Relaxed structures: Pm-3m BaSnO3(100) on Fd-3m MgAl2O4(100)

2 cells of BaSnO3(100) on 1 of MgAl2O4(100), with [01-1] along [011]; the film is strained by −2.2% and −2.2% in the plane and +1.6% along its normal. The learned potential PET-MAD placed the film on the substrate, for up to three pairs of terminations. DFT then relaxed up to 6 Å on each side of the interface, with the rest of the substrate held and the rest of the film rigid, and the same atoms of each slab alone.

The interface (18 Al, 10 Ba, 9 Mg, 66 O and 10 Sn atoms), relaxed in r2SCAN+rVV10:
113
Lattice="5.7005 0 0 0 5.7005 0 0 0 53.76" pbc="T T F"
O 1.285 3.203 7.296
O 4.088 4.568 7.845
Al 5.66 3.941 7.93
Mg 2.751 3.095 8.467
O 5.614 1.124 9.541
O 2.785 1.272 9.646
Al 4.183 5.614 9.579
O 0.094 4.374 9.671
Al 1.347 0.054 9.905
O 2.715 4.439 9.916
Mg 0.008 2.702 10.71
O 4.086 0.012 11.589
O 1.56 0.078 11.708
Al 2.87 1.448 11.733
O 4.125 2.849 11.834
Al 2.835 4.282 11.754
O 1.573 2.844 11.856
Mg 5.639 5.698 12.756
O 2.85 1.578 13.647
O 2.85 4.122 13.647
Al 1.425 2.85 13.755
Al 4.275 2.85 13.755
O 0 1.578 13.864
O 0 4.122 13.864
Mg 2.85 0 14.763
O 1.272 2.85 15.663
O 4.429 2.85 15.663
Al 0 1.425 15.771
Al 0 4.275 15.771
O 1.272 0 15.879
O 4.429 0 15.879
Mg 2.85 2.85 16.779
O 0 1.272 17.678
O 0 4.429 17.678
Al 1.425 0 17.786
Al 4.275 0 17.786
O 2.85 1.272 17.895
O 2.85 4.429 17.895
Mg 0 2.85 18.794
O 1.578 0 19.694
O 4.122 0 19.694
Al 2.85 1.425 19.802
Al 2.85 4.275 19.802
O 1.578 2.85 19.91
O 4.122 2.85 19.91
Mg 5.692 5.648 20.799
O 2.858 1.564 21.717
O 2.852 4.136 21.744
O 5.659 1.56 21.848
Al 1.431 2.831 21.795
Al 4.264 2.87 21.822
O 0.018 4.088 21.941
Mg 2.885 0.027 22.959
O 1.276 2.73 23.627
Al 5.645 1.323 23.656
O 4.463 2.8 23.843
Al 0.077 4.216 23.895
O 4.553 5.591 23.914
O 1.238 0.072 24.106
Mg 2.749 2.844 24.918
O 1.229 3.952 25.738
O 2.85 1.181 25.831
Al 1.529 0.021 26.058
O 5.649 0.052 27.163
Sn 3.824 1.061 27.617
O 4.877 2.773 27.589
Sn 0.902 3.708 27.741
O 2.442 5.182 27.672
O 2.238 2.311 28.162
O 3.952 0.843 29.725
Ba 0.932 0.924 29.816
Ba 3.704 3.811 29.791
O 0.729 3.945 29.781
Sn 3.772 0.949 31.85
O 2.347 2.398 31.785
O 2.308 5.255 31.848
O 5.198 2.362 31.881
Sn 0.887 3.812 31.873
O 5.155 5.209 31.986
Ba 0.904 0.955 33.953
O 3.754 0.955 33.953
O 0.904 3.806 33.953
Ba 3.754 3.806 33.953
Sn 3.754 0.955 36.049
O 2.329 2.381 36.049
O 5.179 2.381 36.049
Sn 0.904 3.806 36.049
O 2.329 5.231 36.049
O 5.179 5.231 36.049
Ba 0.904 0.955 38.144
O 3.754 0.955 38.144
O 0.904 3.806 38.144
Ba 3.754 3.806 38.144
Sn 3.754 0.955 40.239
O 2.329 2.381 40.239
O 5.179 2.381 40.239
Sn 0.904 3.806 40.239
O 2.329 5.231 40.239
O 5.179 5.231 40.239
Ba 0.903 0.954 42.307
O 3.754 0.955 42.329
O 0.904 3.805 42.329
Ba 3.753 3.804 42.307
Sn 3.755 0.954 44.431
O 2.329 2.378 44.412
O 5.18 2.378 44.413
Sn 0.905 3.804 44.431
O 2.33 5.229 44.413
O 5.179 5.228 44.412
Ba 0.906 0.955 46.407
Ba 3.756 3.805 46.407
O 3.755 0.952 46.497
O 0.905 3.802 46.497

The strained slab of Pm-3m BaSnO3(100) alone (10 Ba, 30 O and 10 Sn atoms), relaxed in r2SCAN+rVV10:
50
Lattice="5.7005 0 0 0 5.7005 0 0 0 32" pbc="T T F"
Sn 3.75 0.95 6.644
O 2.267 2.318 6.602
O 5.117 2.432 6.601
Sn 0.899 3.8 6.644
O 2.382 5.168 6.601
O 5.232 5.283 6.6
Ba 0.899 0.95 8.647
Ba 3.749 3.8 8.648
O 3.75 0.95 8.689
O 0.898 3.801 8.688
Sn 3.749 0.951 10.782
O 5.202 2.348 10.773
O 2.352 2.404 10.772
Sn 0.899 3.801 10.782
O 5.146 5.198 10.774
O 2.296 5.254 10.773
Ba 0.899 0.952 12.866
O 3.749 0.952 12.866
O 0.899 3.802 12.866
Ba 3.749 3.802 12.866
Sn 3.749 0.952 14.961
O 2.324 2.377 14.961
O 5.174 2.377 14.961
Sn 0.899 3.802 14.961
O 2.324 5.227 14.961
O 5.174 5.227 14.961
Ba 0.899 0.952 17.056
O 3.749 0.952 17.056
O 0.899 3.802 17.056
Ba 3.749 3.802 17.056
Sn 3.749 0.952 19.151
O 2.324 2.377 19.151
O 5.174 2.377 19.151
Sn 0.899 3.802 19.151
O 2.324 5.227 19.151
O 5.174 5.227 19.151
Ba 0.898 0.95 21.219
O 3.749 0.951 21.242
O 0.899 3.801 21.242
Ba 3.748 3.801 21.219
Sn 3.75 0.95 23.343
O 2.324 2.374 23.324
O 5.175 2.375 23.325
Sn 0.9 3.8 23.343
O 2.325 5.225 23.325
O 5.174 5.224 23.324
Ba 0.901 0.951 25.319
Ba 3.751 3.802 25.319
O 3.75 0.948 25.409
O 0.9 3.798 25.409

The interface (18 Al, 10 Ba, 9 Mg, 66 O and 10 Sn atoms), relaxed in r2SCAN+rVV10:
113
Lattice="5.7005 0 0 0 5.7005 0 0 0 53.76" pbc="T T F"
O 1.285 3.203 7.178
O 4.088 4.568 7.726
Al 5.66 3.941 7.811
Mg 2.751 3.095 8.348
O 5.614 1.124 9.422
O 2.785 1.272 9.528
Al 4.183 5.614 9.461
O 0.094 4.374 9.552
Al 1.347 0.054 9.786
O 2.715 4.439 9.797
Mg 0.008 2.702 10.592
O 4.086 0.012 11.471
O 1.56 0.078 11.59
Al 2.87 1.448 11.614
Al 2.835 4.282 11.635
O 1.573 2.844 11.737
O 4.125 2.849 11.715
Mg 5.639 5.698 12.637
O 2.85 1.578 13.528
O 2.85 4.122 13.528
Al 1.425 2.85 13.637
Al 4.275 2.85 13.637
O 0 1.578 13.745
O 0 4.122 13.745
Mg 2.85 0 14.644
O 1.272 2.85 15.544
O 4.429 2.85 15.544
Al 0 1.425 15.652
Al 0 4.275 15.652
O 1.272 0 15.76
O 4.429 0 15.76
Mg 2.85 2.85 16.66
O 0 1.272 17.559
O 0 4.429 17.559
Al 1.425 0 17.668
Al 4.275 0 17.668
O 2.85 1.272 17.776
O 2.85 4.429 17.776
Mg 0 2.85 18.675
O 1.578 0 19.575
O 4.122 0 19.575
Al 2.85 1.425 19.683
Al 2.85 4.275 19.683
O 1.578 2.85 19.791
O 4.122 2.85 19.791
Mg 5.696 5.639 20.679
O 2.858 1.559 21.594
O 2.852 4.136 21.624
O 5.633 1.556 21.718
Al 1.426 2.831 21.674
Al 4.256 2.87 21.709
O 5.698 4.091 21.844
Mg 2.926 0.017 22.84
Al 5.658 1.329 23.518
O 1.282 2.708 23.484
O 4.454 2.781 23.752
Al 0.116 4.196 23.827
O 1.255 0.09 23.899
O 4.559 5.607 23.926
Mg 2.709 2.776 24.83
O 1.1 4.008 25.54
O 2.541 1.266 25.943
Al 1.41 5.695 25.864
O 0.887 0.069 27.612
Ba 3.937 0.177 27.841
O 3.966 3.117 27.821
Ba 1.043 2.928 27.866
O 2.472 1.542 29.815
Sn 3.902 3.013 29.828
O 2.456 4.439 29.85
Sn 1.042 0.136 29.885
O 5.319 1.541 29.864
O 5.35 4.42 29.979
O 3.873 2.981 31.933
O 1.072 0.173 31.97
Ba 3.898 0.151 31.961
Ba 1.048 2.998 31.965
Sn 1.048 0.151 34.042
O 2.474 1.576 34.042
O 5.324 1.576 34.042
Sn 3.899 3.001 34.042
O 2.474 4.426 34.042
O 5.324 4.426 34.042
O 1.048 0.151 36.137
Ba 3.899 0.151 36.137
Ba 1.048 3.001 36.137
O 3.899 3.001 36.137
Sn 1.048 0.151 38.232
O 2.474 1.576 38.232
O 5.324 1.576 38.232
Sn 3.899 3.001 38.232
O 2.474 4.426 38.232
O 5.324 4.426 38.232
O 1.048 0.151 40.327
Ba 3.899 0.151 40.327
Ba 1.048 3.001 40.327
O 3.899 3.001 40.327
Sn 1.048 0.148 42.413
O 2.474 1.572 42.416
O 5.324 1.576 42.416
Sn 3.898 2.999 42.413
O 2.474 4.426 42.416
O 5.325 4.423 42.416
O 1.05 0.148 44.505
O 3.9 2.999 44.505
Ba 3.899 0.147 44.553
Ba 1.049 2.998 44.553
Sn 1.051 0.148 46.557
O 2.478 1.572 46.6
O 5.323 1.571 46.597
Sn 3.902 2.999 46.557
O 2.473 4.421 46.597
O 5.328 4.422 46.6

The strained slab of Pm-3m BaSnO3(100) alone (10 Ba, 30 O and 10 Sn atoms), relaxed in r2SCAN+rVV10:
50
Lattice="5.7005 0 0 0 5.7005 0 0 0 32" pbc="T T F"
O 1.059 0.16 6.59
O 3.91 3.009 6.59
Ba 3.91 0.158 6.666
Ba 1.06 3.009 6.666
Sn 1.059 0.159 8.653
O 5.194 1.443 8.677
O 2.344 1.725 8.677
Sn 3.91 3.009 8.653
O 5.476 4.294 8.676
O 2.625 4.575 8.676
O 1.059 0.159 10.763
Ba 3.909 0.159 10.787
Ba 1.059 3.01 10.787
O 3.909 3.01 10.763
Sn 1.058 0.16 12.856
O 2.483 1.585 12.856
O 5.334 1.585 12.856
Sn 3.909 3.01 12.856
O 2.483 4.435 12.856
O 5.334 4.435 12.856
O 1.058 0.16 14.952
Ba 3.909 0.16 14.952
Ba 1.058 3.01 14.952
O 3.909 3.01 14.952
Sn 1.058 0.16 17.047
O 2.483 1.585 17.047
O 5.334 1.585 17.047
Sn 3.909 3.01 17.047
O 2.483 4.435 17.047
O 5.334 4.435 17.047
O 1.058 0.16 19.142
Ba 3.909 0.16 19.142
Ba 1.058 3.01 19.142
O 3.909 3.01 19.142
Sn 1.057 0.158 21.227
O 2.484 1.582 21.231
O 5.334 1.585 21.23
Sn 3.908 3.008 21.227
O 2.484 4.436 21.23
O 5.335 4.432 21.231
O 1.06 0.158 23.32
O 3.91 3.008 23.32
Ba 3.909 0.157 23.367
Ba 1.058 3.007 23.367
Sn 1.061 0.158 25.372
O 2.487 1.581 25.414
O 5.333 1.58 25.412
Sn 3.911 3.008 25.372
O 2.483 4.43 25.412
O 5.338 4.431 25.414
